Relaxed structures from a DFT study of Ta on Mo's site at the 1/2⟨111⟩ edge dislocation in Mo (Im-3m)

They can include metastable forms and reference structures, such as a clean host or a free molecule. Learned potentials proposed many of the starting structures, and made any amorphous part.

The defect in the dipole's cell (Mo608Ta), relaxed in PBEsol with the first 427 atoms held:
609
Lattice="39.4671 0 0 0.48 30.9928 -2.5555 0 0 7.6665" pbc="T T T"
Mo 0.737 15.525 -1.279
Mo 3.352 15.666 -1.283
Mo 16.553 15.688 -1.271
Mo 5.978 15.79 -1.285
Mo 13.926 15.808 -1.269
Mo 8.623 15.868 -1.281
Mo 11.278 15.875 -1.274
Mo 29.684 19.533 -1.282
Mo 27.104 19.623 -1.289
Mo 32.266 19.604 -1.273
Mo 24.531 19.795 -1.278
Mo 34.839 19.768 -1.281
Mo 37.435 19.928 -1.289
Mo 21.933 19.953 -1.27
Mo 0.596 20.058 -1.292
Mo 19.305 20.083 -1.265
Mo 3.249 20.169 -1.292
Mo 16.651 20.191 -1.264
Mo 5.921 20.255 -1.288
Mo 8.605 20.305 -1.281
Mo 11.294 20.31 -1.274
Mo 13.979 20.27 -1.267
Mo 27.971 24.166 -1.327
Mo 25.057 24.304 -1.307
Mo 22.265 24.427 -1.293
Mo 37.087 24.398 -1.264
Mo 19.516 24.539 -1.283
Mo 39.84 24.508 -1.276
Mo 3.116 24.606 -1.279
Mo 16.776 24.633 -1.279
Mo 5.853 24.684 -1.278
Mo 8.585 24.732 -1.278
Mo 11.314 24.739 -1.277
Mo 14.043 24.704 -1.277
Mo 28.253 28.445 -1.284
Mo 31.094 28.434 -1.273
Mo 33.944 28.545 -1.273
Mo 25.401 28.574 -1.285
Mo 22.545 28.731 -1.287
Mo 36.798 28.696 -1.271
Mo 39.632 28.833 -1.274
Mo 19.711 28.874 -1.284
Mo 2.982 28.958 -1.275
Mo 16.897 29.002 -1.282
Mo 5.782 29.067 -1.276
Mo 8.563 29.141 -1.276
Mo 14.105 29.103 -1.283
Mo 11.332 29.156 -1.281
Mo 31.349 24.154 -1.236
Mo 34.287 24.279 -1.249
Mo 7.921 9.15 -0.061
Mo 0.536 0.027 -0.001
Mo 17.433 0.123 -0.001
Mo 3.369 0.162 -0.002
Mo 6.193 0.287 -0.003
Mo 14.602 0.259 -0.001
Mo 8.998 0.365 -0.001
Mo 11.792 0.355 -0.001
Mo 37.024 4.211 -0.005
Mo 0.342 4.321 -0.009
Mo 3.151 4.448 -0.015
Mo 6.005 4.602 -0.018
Mo 14.806 4.567 0.015
Mo 11.882 4.737 0
Mo 8.942 4.756 -0.001
Mo 36.887 8.604 0.007
Mo 39.581 8.703 0.005
Mo 2.783 8.817 0
Mo 5.402 8.957 -0.021
Mo 10.372 9.237 0.008
Mo 36.768 13.08 0.011
Mo 39.395 13.207 0.009
Mo 2.541 13.349 0.006
Mo 5.145 13.5 0.004
Mo 7.76 13.626 0.002
Mo 13.021 13.609 -0.001
Mo 10.391 13.67 0
Mo 34.056 17.456 -0.006
Mo 36.662 17.604 -0.008
Mo 39.271 17.75 -0.011
Mo 2.426 17.883 -0.013
Mo 18.353 17.864 0.012
Mo 5.066 17.995 -0.012
Mo 15.719 17.981 0.014
Mo 7.724 18.072 -0.007
Mo 10.396 18.096 0.002
Mo 13.065 18.064 0.01
Mo 28.889 21.777 -0.039
Mo 31.322 21.8 0.047
Mo 26.404 21.953 -0.046
Mo 33.816 21.99 0.031
Mo 23.836 22.123 -0.01
Mo 36.407 22.143 0.001
Mo 21.19 22.253 0.002
Mo 39.064 22.264 -0.007
Mo 2.286 22.367 -0.008
Mo 15.813 22.448 0.007
Mo 18.508 22.36 0.006
Mo 4.986 22.452 -0.007
Mo 7.693 22.509 -0.004
Mo 10.401 22.529 0.001
Mo 13.109 22.507 0.004
Mo 30.154 26.221 -0.002
Mo 27.205 26.314 -0.014
Mo 33.105 26.345 0.016
Mo 24.314 26.489 -0.017
Mo 35.979 26.508 0.014
Mo 21.483 26.634 -0.013
Mo 38.8 26.642 0.008
Mo 2.124 26.756 0.004
Mo 18.688 26.756 -0.007
Mo 4.898 26.854 0.002
Mo 7.657 26.924 0.001
Mo 10.407 26.95 0
Mo 13.156 26.926 -0.003
Mo 15.914 26.857 -0.004
Mo 32.944 30.681 0
Mo 35.763 30.797 -0.001
Mo 38.594 30.931 -0.001
Mo 12.836 9.119 0.058
Mo 4.847 6.682 1.25
Mo 7.726 6.818 1.226
Mo 26.007 24.257 1.242
Mo 36.157 2.006 1.274
Mo 38.969 2.127 1.272
Mo 2.33 2.26 1.269
Mo 5.179 2.408 1.269
Mo 8.033 2.543 1.271
Mo 13.721 2.477 1.281
Mo 10.875 2.571 1.279
Mo 36.044 6.367 1.277
Mo 38.785 6.46 1.275
Mo 2.066 6.567 1.267
Mo 14.068 6.742 1.31
Mo 11.056 6.852 1.3
Mo 35.934 10.801 1.29
Mo 38.594 10.906 1.29
Mo 1.764 11.03 1.288
Mo 4.369 11.178 1.281
Mo 6.945 11.353 1.271
Mo 12.107 11.42 1.286
Mo 9.524 11.462 1.274
Mo 35.846 15.293 1.283
Mo 38.463 15.43 1.279
Mo 1.608 15.573 1.275
Mo 4.225 15.71 1.271
Mo 6.857 15.822 1.271
Mo 14.804 15.772 1.287
Mo 9.509 15.879 1.276
Mo 12.163 15.86 1.284
Mo 30.546 19.54 1.279
Mo 27.963 19.579 1.267
Mo 25.39 19.734 1.272
Mo 33.125 19.651 1.282
Mo 35.701 19.825 1.271
Mo 22.803 19.905 1.283
Mo 20.184 20.042 1.288
Mo 38.308 19.973 1.265
Mo 1.477 20.097 1.264
Mo 4.138 20.201 1.263
Mo 14.872 20.248 1.29
Mo 17.538 20.157 1.291
Mo 6.814 20.276 1.27
Mo 9.502 20.311 1.276
Mo 12.19 20.302 1.284
Mo 29.027 24.149 1.255
Mo 32.351 24.185 1.327
Mo 35.228 24.321 1.302
Mo 23.188 24.387 1.257
Mo 38.007 24.436 1.286
Mo 1.288 24.542 1.279
Mo 20.43 24.503 1.27
Mo 4.029 24.635 1.277
Mo 17.689 24.604 1.276
Mo 6.765 24.704 1.276
Mo 9.495 24.739 1.278
Mo 12.223 24.732 1.278
Mo 14.953 24.684 1.278
Mo 29.2 28.429 1.274
Mo 26.354 28.522 1.272
Mo 32.042 28.46 1.282
Mo 34.896 28.595 1.284
Mo 23.495 28.68 1.269
Mo 37.745 28.743 1.284
Mo 20.653 28.828 1.27
Mo 1.106 28.876 1.282
Mo 3.917 28.997 1.28
Mo 17.833 28.961 1.272
Mo 6.712 29.097 1.28
Mo 12.255 29.145 1.275
Mo 15.033 29.074 1.272
Mo 9.486 29.154 1.278
Mo 37.95 4.246 2.55
Mo 1.275 4.361 2.545
Mo 4.096 4.495 2.539
Mo 6.971 4.659 2.537
Mo 6.254 9.014 2.521
Mo 8.748 9.203 2.507
Mo 34.926 17.504 2.549
Mo 37.531 17.654 2.547
Mo 0.676 17.796 2.544
Mo 3.303 17.923 2.542
Mo 5.95 18.025 2.544
Mo 29.695 21.763 2.547
Mo 27.233 21.879 2.495
Mo 24.703 22.072 2.538
Mo 0.491 22.3 2.548
Mo 3.185 22.398 2.547
Mo 5.887 22.475 2.549
Mo 25.269 26.432 2.539
Mo 22.421 26.589 2.541
Mo 19.617 26.718 2.547
Mo 1.48 0.072 2.554
Mo 4.312 0.206 2.554
Mo 15.544 0.216 2.554
Mo 7.13 0.321 2.553
Mo 12.727 0.331 2.556
Mo 9.93 0.373 2.554
Mo 35.176 4.148 2.552
Mo 12.871 4.684 2.567
Mo 9.923 4.78 2.555
Mo 37.787 8.635 2.562
Mo 1.008 8.739 2.56
Mo 3.665 8.86 2.552
Mo 13.665 9.045 2.599
Mo 11.18 9.222 2.593
Mo 37.646 13.12 2.566
Mo 0.801 13.253 2.564
Mo 3.409 13.399 2.561
Mo 6.015 13.547 2.559
Mo 13.892 13.569 2.553
Mo 8.635 13.652 2.557
Mo 11.269 13.661 2.556
Mo 32.312 17.377 2.552
Mo 19.227 17.82 2.566
Mo 16.6 17.945 2.569
Mo 13.952 18.041 2.567
Mo 8.614 18.086 2.55
Mo 11.287 18.092 2.56
Mo 32.148 21.854 2.614
Mo 34.668 22.046 2.574
Mo 22.076 22.214 2.556
Mo 37.289 22.186 2.553
Mo 19.405 22.326 2.561
Mo 16.712 22.421 2.562
Mo 8.596 22.52 2.553
Mo 11.304 22.526 2.557
Mo 14.012 22.491 2.56
Mo 31.135 26.246 2.554
Mo 28.195 26.261 2.554
Mo 34.071 26.401 2.572
Mo 36.924 26.555 2.568
Mo 39.732 26.682 2.562
Mo 3.05 26.791 2.558
Mo 16.837 26.826 2.55
Mo 5.819 26.882 2.557
Mo 8.574 26.938 2.556
Mo 11.323 26.948 2.554
Mo 14.074 26.907 2.552
Mo 33.881 30.716 2.556
Mo 36.706 30.841 2.555
Mo 39.539 30.976 2.555
Mo 34.292 1.935 3.829
Mo 37.092 2.045 3.829
Mo 0.443 2.17 3.827
Mo 3.277 2.308 3.824
Mo 14.674 2.425 3.839
Mo 6.132 2.458 3.825
Mo 8.98 2.568 3.826
Mo 11.822 2.555 3.837
Mo 36.957 6.397 3.832
Mo 0.233 6.494 3.828
Mo 2.987 6.605 3.816
Mo 5.788 6.724 3.801
Mo 8.73 6.847 3.791
Mo 36.823 10.834 3.845
Mo 39.476 10.945 3.845
Mo 2.636 11.076 3.842
Mo 5.231 11.236 3.833
Mo 7.805 11.399 3.826
Mo 12.967 11.376 3.841
Mo 10.387 11.468 3.835
Mo 34.094 15.213 3.839
Mo 36.719 15.337 3.837
Mo 39.334 15.478 3.833
Mo 2.48 15.62 3.828
Mo 15.679 15.732 3.841
Mo 5.101 15.752 3.825
Mo 7.739 15.848 3.828
Mo 13.045 15.837 3.841
Mo 10.394 15.881 3.835
Mo 28.822 19.548 3.825
Mo 31.406 19.565 3.838
Mo 26.245 19.673 3.825
Mo 33.982 19.707 3.835
Mo 23.668 19.852 3.836
Mo 36.566 19.879 3.825
Mo 21.06 19.999 3.843
Mo 39.184 20.016 3.82
Mo 2.362 20.134 3.819
Mo 18.423 20.121 3.846
Mo 5.028 20.23 3.821
Mo 15.762 20.221 3.846
Mo 7.709 20.293 3.827
Mo 10.398 20.313 3.834
Mo 13.085 20.288 3.841
Mo 30.25 24.149 3.846
Mo 26.979 24.205 3.786
Mo 24.119 24.346 3.808
Mo 21.346 24.466 3.824
Mo 38.925 24.473 3.838
Mo 2.202 24.575 3.833
Mo 18.602 24.572 3.83
Mo 4.942 24.661 3.832
Mo 7.675 24.72 3.832
Mo 10.405 24.741 3.833
Mo 13.133 24.72 3.833
Mo 15.864 24.66 3.832
Mo 30.148 28.426 3.835
Mo 27.305 28.478 3.828
Mo 32.991 28.498 3.837
Mo 24.448 28.627 3.825
Mo 35.848 28.646 3.84
Mo 21.598 28.781 3.825
Mo 38.689 28.789 3.839
Mo 2.045 28.918 3.836
Mo 18.771 28.919 3.827
Mo 4.851 29.034 3.835
Mo 15.964 29.04 3.828
Mo 7.638 29.122 3.835
Mo 13.179 29.128 3.829
Mo 10.409 29.159 3.832
Mo 12.106 6.833 3.881
Mo 33.33 24.232 3.87
Mo 36.161 24.359 3.853
Mo 2.425 0.117 5.11
Mo 5.254 0.248 5.109
Mo 16.488 0.17 5.109
Mo 8.065 0.348 5.109
Mo 13.663 0.298 5.111
Mo 10.86 0.369 5.109
Mo 36.099 4.179 5.106
Mo 38.878 4.283 5.103
Mo 2.211 4.403 5.099
Mo 5.047 4.546 5.093
Mo 13.843 4.626 5.127
Mo 7.948 4.712 5.099
Mo 10.895 4.772 5.108
Mo 38.685 8.668 5.117
Mo 1.898 8.776 5.114
Mo 4.54 8.907 5.101
Mo 7.095 9.082 5.061
Mo 9.574 9.234 5.087
Mo 35.888 13.042 5.121
Mo 38.521 13.163 5.121
Mo 1.672 13.3 5.119
Mo 4.277 13.45 5.115
Mo 14.762 13.523 5.107
Mo 6.886 13.59 5.114
Mo 12.146 13.64 5.111
Mo 9.513 13.667 5.112
Mo 33.185 17.413 5.106
Mo 35.794 17.554 5.105
Mo 38.4 17.703 5.101
Mo 1.55 17.84 5.099
Mo 17.478 17.906 5.124
Mo 4.184 17.96 5.098
Mo 14.837 18.013 5.123
Mo 6.836 18.051 5.101
Mo 9.504 18.094 5.109
Mo 12.177 18.081 5.118
Mo 28.059 21.819 5.053
Mo 30.495 21.768 5.135
Mo 25.558 22.018 5.081
Mo 35.532 22.096 5.119
Mo 22.958 22.17 5.108
Mo 38.174 22.226 5.106
Mo 1.388 22.334 5.103
Mo 20.299 22.291 5.116
Mo 4.085 22.426 5.103
Mo 17.611 22.392 5.118
Mo 6.79 22.494 5.105
Mo 9.499 22.527 5.11
Mo 12.207 22.519 5.113
Mo 14.913 22.471 5.117
Mo 29.181 26.228 5.112
Mo 32.129 26.291 5.121
Mo 26.233 26.372 5.093
Mo 23.365 26.541 5.095
Mo 35.029 26.457 5.126
Mo 37.864 26.6 5.121
Mo 1.196 26.72 5.116
Mo 20.548 26.677 5.101
Mo 3.974 26.824 5.113
Mo 17.761 26.792 5.105
Mo 6.739 26.905 5.112
Mo 9.491 26.947 5.111
Mo 12.239 26.94 5.108
Mo 14.993 26.884 5.107
Mo 32.009 30.654 5.112
Mo 34.821 30.755 5.111
Mo 37.65 30.886 5.111
Mo 12.011 9.179 5.168
Mo 32.975 21.922 5.159
Mo 6.746 6.771 6.35
Mo 35.223 1.969 6.385
Mo 38.03 2.085 6.383
Mo 1.385 2.214 6.382
Mo 4.227 2.357 6.38
Mo 15.628 2.372 6.396
Mo 7.084 2.505 6.384
Mo 12.77 2.521 6.391
Mo 9.927 2.575 6.386
Mo 37.871 6.428 6.387
Mo 1.149 6.53 6.381
Mo 3.913 6.644 6.367
Mo 13.098 6.794 6.433
Mo 9.837 6.851 6.375
Mo 37.71 10.868 6.401
Mo 0.888 10.987 6.401
Mo 3.505 11.125 6.396
Mo 6.089 11.297 6.385
Mo 13.826 11.325 6.396
Mo 8.665 11.438 6.381
Mo 11.248 11.452 6.396
Mo 34.971 15.251 6.394
Mo 37.592 15.383 6.391
Mo 19.165 15.549 -1.276
Mo 28.753 4.05 0.001
Mo 26.003 4.088 0.003
Mo 31.502 4.062 -0.003
Mo 34.255 4.12 -0.004
Mo 23.236 4.172 0.002
Mo 20.455 4.279 0.007
Mo 17.652 4.41 0.013
Mo 26.071 8.508 0.01
Mo 28.775 8.474 -0.004
Mo 31.48 8.481 -0.001
Mo 34.186 8.527 0.004
Mo 23.357 8.578 -0.002
Mo 20.664 8.673 -0.002
Mo 17.995 8.785 -0.002
Mo 15.367 8.926 0.017
Mo 28.788 12.912 -0.005
Mo 31.461 12.917 0.003
Mo 26.123 12.964 -0.011
Mo 34.122 12.977 0.009
Mo 23.472 13.054 -0.016
Mo 20.843 13.181 -0.012
Mo 18.232 13.321 -0.008
Mo 15.63 13.474 -0.004
Mo 28.803 17.34 -0.002
Mo 26.179 17.432 0
Mo 31.437 17.351 -0.003
Mo 23.574 17.577 0.003
Mo 20.969 17.729 0.008
Mo 30.146 30.626 -0.001
Mo 27.348 30.668 -0.002
Mo 24.531 30.781 -0.001
Mo 21.696 30.923 -0.001
Mo 30.589 1.846 1.276
Mo 25.041 1.925 1.281
Mo 27.821 1.851 1.279
Mo 33.363 1.905 1.274
Mo 22.239 2.034 1.282
Mo 19.42 2.169 1.283
Mo 16.579 2.318 1.285
Mo 25.12 6.31 1.276
Mo 27.857 6.264 1.273
Mo 30.581 6.261 1.275
Mo 33.31 6.298 1.276
Mo 22.378 6.391 1.281
Mo 19.64 6.495 1.284
Mo 16.884 6.612 1.296
Mo 27.888 10.703 1.268
Mo 30.573 10.691 1.276
Mo 33.259 10.726 1.284
Mo 22.528 10.846 1.266
Mo 25.201 10.758 1.264
Mo 19.885 10.958 1.267
Mo 17.266 11.094 1.271
Mo 14.68 11.264 1.281
Mo 27.911 15.144 1.27
Mo 30.565 15.124 1.278
Mo 25.268 15.227 1.267
Mo 33.215 15.181 1.283
Mo 22.645 15.36 1.271
Mo 20.035 15.5 1.277
Mo 17.424 15.643 1.283
Mo 26.967 8.493 2.544
Mo 29.675 8.472 2.549
Mo 21.558 8.639 2.549
Mo 24.25 8.552 2.532
Mo 27.007 12.937 2.545
Mo 24.35 13.024 2.539
Mo 21.717 13.138 2.541
Mo 19.1 13.273 2.546
Mo 18.378 0.074 2.554
Mo 29.669 4.049 2.554
Mo 24.157 4.138 2.557
Mo 26.918 4.073 2.557
Mo 32.418 4.077 2.552
Mo 21.384 4.24 2.56
Mo 18.589 4.363 2.566
Mo 15.761 4.51 2.571
Mo 32.381 8.492 2.557
Mo 35.089 8.55 2.561
Mo 18.88 8.746 2.553
Mo 16.234 8.876 2.563
Mo 29.678 12.907 2.553
Mo 32.349 12.931 2.561
Mo 35.007 13.008 2.565
Mo 16.497 13.422 2.551
Mo 29.681 17.332 2.553
Mo 27.051 17.391 2.555
Mo 24.441 17.527 2.558
Mo 21.838 17.679 2.561
Mo 28.283 30.644 2.554
Mo 31.076 30.636 2.555
Mo 25.473 30.739 2.554
Mo 22.641 30.875 2.555
Mo 28.743 1.843 3.834
Mo 25.97 1.895 3.836
Mo 31.512 1.859 3.83
Mo 23.176 1.995 3.836
Mo 20.361 2.122 3.838
Mo 17.529 2.267 3.84
Mo 26.039 6.278 3.822
Mo 28.765 6.258 3.828
Mo 31.49 6.269 3.831
Mo 34.221 6.317 3.832
Mo 23.292 6.362 3.832
Mo 20.552 6.457 3.835
Mo 17.807 6.573 3.847
Mo 26.099 10.747 3.811
Mo 28.783 10.694 3.825
Mo 31.469 10.697 3.835
Mo 34.153 10.747 3.842
Mo 23.418 10.814 3.818
Mo 20.763 10.92 3.819
Mo 18.137 11.045 3.825
Mo 15.539 11.204 3.832
Mo 28.794 15.126 3.828
Mo 31.45 15.135 3.835
Mo 26.146 15.193 3.823
Mo 23.518 15.312 3.824
Mo 20.904 15.454 3.83
Mo 18.295 15.596 3.837
Mo 15.015 6.694 3.86
Mo 19.324 0.026 5.11
Mo 25.081 4.109 5.113
Mo 27.839 4.056 5.113
Mo 30.585 4.053 5.108
Mo 33.336 4.097 5.108
Mo 22.309 4.203 5.114
Mo 19.524 4.32 5.12
Mo 16.709 4.458 5.125
Ta 25.16 8.528 5.104
Mo 27.889 8.482 5.107
Mo 30.575 8.474 5.109
Mo 33.286 8.508 5.114
Mo 22.439 8.609 5.103
Mo 35.988 8.576 5.117
Mo 19.773 8.708 5.107
Mo 17.11 8.829 5.113
Mo 14.512 8.981 5.139
Mo 27.899 12.924 5.104
Mo 30.57 12.909 5.112
Mo 25.235 12.993 5.097
Mo 33.237 12.951 5.118
Mo 22.591 13.099 5.095
Mo 19.971 13.226 5.1
Mo 17.364 13.371 5.105
Mo 30.559 17.335 5.109
Mo 27.926 17.36 5.11
Mo 25.309 17.476 5.113
Mo 22.706 17.629 5.115
Mo 20.099 17.774 5.12
Mo 29.215 30.63 5.111
Mo 26.411 30.699 5.109
Mo 23.587 30.828 5.11
Mo 20.749 30.97 5.11
Mo 29.667 1.84 6.388
Mo 26.896 1.87 6.391
Mo 32.436 1.879 6.385
Mo 24.11 1.958 6.392
Mo 21.303 2.079 6.393
Mo 18.475 2.217 6.395
Mo 24.201 6.322 6.398
Mo 26.945 6.275 6.388
Mo 29.674 6.255 6.388
Mo 32.399 6.281 6.386
Mo 35.133 6.341 6.388
Mo 21.466 6.424 6.393
Mo 18.725 6.533 6.397
Mo 15.955 6.653 6.413
Mo 26.991 10.717 6.381
Mo 29.679 10.692 6.387
Mo 32.364 10.709 6.392
Mo 24.303 10.796 6.384
Mo 35.045 10.773 6.399
Mo 21.644 10.88 6.377
Mo 19.009 11.001 6.378
Mo 16.402 11.146 6.385
Mo 29.68 15.122 6.385
Mo 27.027 15.165 6.38
Mo 32.333 15.155 6.393
Mo 24.392 15.268 6.379
Mo 21.775 15.404 6.383

The defect in the perfect supercell (Mo215Ta), relaxed in PBEsol with the first 40 atoms held:
216
Lattice="21.6841 0 0 10.8421 19.9182 3.8332 0 0 7.6665" pbc="T T T"
Mo 13.553 0 0
Mo 14.456 0 2.556
Mo 14.456 8.853 2.556
Mo 9.035 13.279 2.556
Mo 11.746 13.279 2.556
Mo 14.456 13.279 2.556
Mo 17.167 13.279 2.556
Mo 13.553 2.213 3.833
Mo 13.553 6.639 3.833
Mo 13.553 11.066 3.833
Mo 21.684 15.492 3.833
Mo 24.395 15.492 3.833
Mo 27.105 15.492 3.833
Mo 12.649 0 5.111
Mo 12.649 8.853 5.111
Mo 9.939 13.279 5.111
Mo 12.649 13.279 5.111
Mo 15.36 13.279 5.111
Mo 18.07 13.279 5.111
Mo 23.491 17.705 5.111
Mo 26.202 17.705 5.111
Mo 11.746 11.066 6.389
Mo 14.456 11.066 6.389
Mo 19.877 15.492 6.389
Mo 22.588 15.492 6.389
Mo 25.298 15.492 6.389
Mo 28.009 15.492 6.389
Mo 13.553 8.853 7.667
Mo 10.842 13.279 7.667
Mo 13.553 13.279 7.667
Mo 16.263 13.279 7.667
Mo 24.395 17.705 7.667
Mo 12.649 11.066 8.944
Mo 15.36 11.066 8.944
Mo 20.781 15.492 8.944
Mo 23.491 15.492 8.944
Mo 26.202 15.492 8.944
Mo 28.912 15.492 8.944
Mo 22.588 17.705 10.222
Mo 25.298 17.705 10.222
Mo 8.134 -0.002 0
Mo 10.843 0 0
Mo 16.262 0 0
Mo 18.972 -0.001 0.001
Mo 1.8 2.195 1.289
Mo 4.522 2.209 1.279
Mo 7.234 2.208 1.28
Mo 9.94 2.213 1.277
Mo 12.65 2.212 1.278
Mo 15.359 2.213 1.278
Mo 18.068 2.213 1.278
Mo 20.776 2.21 1.282
Mo 4.522 6.644 1.279
Mo 7.234 6.644 1.279
Mo 12.651 6.64 1.278
Mo 15.359 6.64 1.278
Mo 18.069 6.64 1.279
Mo 20.775 6.643 1.281
Mo 23.484 6.657 1.288
Mo 0.903 0 2.555
Mo 9.038 -0.002 2.556
Mo 11.746 0 2.555
Mo 17.166 -0.001 2.556
Mo 3.626 4.426 2.573
Mo 6.332 4.426 2.556
Mo 9.038 4.426 2.554
Mo 11.747 4.426 2.555
Mo 14.456 4.426 2.556
Mo 17.166 4.427 2.556
Mo 19.874 4.427 2.561
Mo 22.585 4.427 2.562
Mo 6.327 8.855 2.557
Mo 9.037 8.855 2.556
Mo 11.746 8.853 2.555
Mo 17.166 8.854 2.556
Mo 19.876 8.856 2.556
Mo 22.587 8.854 2.555
Mo 25.301 8.858 2.558
Mo 19.877 13.28 2.555
Mo 22.588 13.28 2.556
Mo 28.009 13.28 2.556
Mo 2.711 2.207 3.834
Mo 5.428 2.208 3.832
Mo 8.135 2.212 3.832
Mo 10.844 2.213 3.833
Mo 16.262 2.213 3.834
Mo 18.971 2.212 3.835
Mo 21.678 2.21 3.836
Mo 5.428 6.644 3.832
Mo 8.135 6.641 3.832
Mo 10.844 6.64 3.833
Mo 16.262 6.64 3.834
Mo 18.972 6.641 3.835
Mo 21.678 6.644 3.836
Mo 24.395 6.646 3.834
Mo 8.133 11.067 3.834
Mo 10.843 11.066 3.834
Mo 16.262 11.066 3.833
Mo 18.973 11.067 3.833
Mo 21.683 11.07 3.834
Mo 24.395 11.066 3.834
Mo 27.107 11.07 3.833
Mo 10.842 15.491 3.833
Mo 13.553 15.492 3.834
Mo 16.264 15.491 3.834
Mo 18.974 15.492 3.834
Mo 29.816 15.492 3.833
Mo 10.838 19.914 3.833
Mo 13.553 19.912 3.834
Mo 16.267 19.913 3.836
Mo 4.519 -0.001 5.113
Mo 9.94 -0.001 5.111
Mo 15.359 0 5.112
Mo 18.068 -0.002 5.112
Mo 4.521 4.426 5.107
Mo 7.233 4.426 5.107
Mo 9.94 4.426 5.111
Mo 12.651 4.426 5.111
Mo 15.359 4.426 5.112
Mo 18.068 4.427 5.113
Mo 20.775 4.426 5.112
Mo 23.481 4.427 5.095
Mo 7.23 8.855 5.111
Mo 9.94 8.854 5.111
Mo 15.36 8.853 5.112
Mo 18.068 8.855 5.111
Mo 20.779 8.856 5.111
Mo 23.488 8.858 5.109
Mo 26.203 8.853 5.113
Mo 7.229 13.28 5.111
Mo 20.781 13.28 5.111
Mo 23.491 13.281 5.111
Mo 26.202 13.28 5.112
Mo 9.938 17.704 5.112
Mo 12.649 17.703 5.112
Mo 15.361 17.703 5.112
Mo 18.072 17.703 5.112
Mo 20.782 17.704 5.111
Mo 28.911 17.704 5.111
Mo 3.622 2.196 6.38
Mo 6.331 2.21 6.386
Mo 9.037 2.212 6.388
Mo 11.747 2.213 6.388
Mo 14.455 2.213 6.389
Mo 17.166 2.213 6.391
Mo 19.873 2.209 6.389
Mo 22.584 2.208 6.39
Mo 6.33 6.643 6.386
Mo 9.037 6.64 6.389
Mo 11.747 6.64 6.388
Mo 14.455 6.64 6.389
Mo 17.166 6.639 6.391
Mo 19.872 6.645 6.388
Mo 22.584 6.644 6.389
Mo 25.306 6.658 6.379
Mo 6.325 11.067 6.389
Mo 9.036 11.067 6.389
Mo 17.166 11.067 6.389
Mo 19.875 11.068 6.389
Mo 22.587 11.068 6.389
Mo 25.299 11.068 6.389
Mo 9.035 15.491 6.389
Mo 11.746 15.491 6.389
Mo 14.456 15.49 6.389
Mo 17.167 15.491 6.389
Mo 14.46 19.913 6.392
Mo 17.169 19.915 6.39
Mo 30.717 19.916 6.389
Ta 2.711 4.426 7.668
Mo 5.446 4.426 7.667
Mo 8.133 4.427 7.665
Mo 10.846 4.426 7.666
Mo 13.553 4.426 7.667
Mo 16.26 4.427 7.667
Mo 18.974 4.426 7.669
Mo 21.66 4.427 7.667
Mo 5.425 8.857 7.668
Mo 8.134 8.854 7.666
Mo 10.844 8.853 7.667
Mo 16.262 8.853 7.667
Mo 18.972 8.855 7.667
Mo 21.681 8.857 7.665
Mo 24.395 8.86 7.667
Mo 8.132 13.279 7.667
Mo 18.973 13.279 7.667
Mo 21.684 13.28 7.667
Mo 24.395 13.28 7.667
Mo 27.106 13.28 7.667
Mo 10.841 17.701 7.667
Mo 13.553 17.705 7.667
Mo 16.264 17.701 7.667
Mo 18.975 17.704 7.667
Mo 21.685 17.705 7.667
Mo 27.105 17.705 7.666
Mo 29.815 17.704 7.667
Mo 9.94 6.64 8.943
Mo 7.23 11.068 8.944
Mo 9.94 11.067 8.945
Mo 18.069 11.067 8.944
Mo 20.78 11.067 8.944
Mo 23.491 11.068 8.945
Mo 26.203 11.068 8.944
Mo 9.939 15.491 8.944
Mo 12.649 15.49 8.945
Mo 15.36 15.491 8.945
Mo 18.071 15.491 8.945
Mo 12.646 19.914 8.943
Mo 18.072 19.915 8.945
Mo 31.621 19.916 8.944
Mo 25.298 13.281 10.222
Mo 11.745 17.703 10.223
Mo 14.457 17.703 10.222
Mo 17.167 17.704 10.223
Mo 19.878 17.704 10.222
Mo 28.008 17.704 10.222
Mo 30.718 17.703 10.222
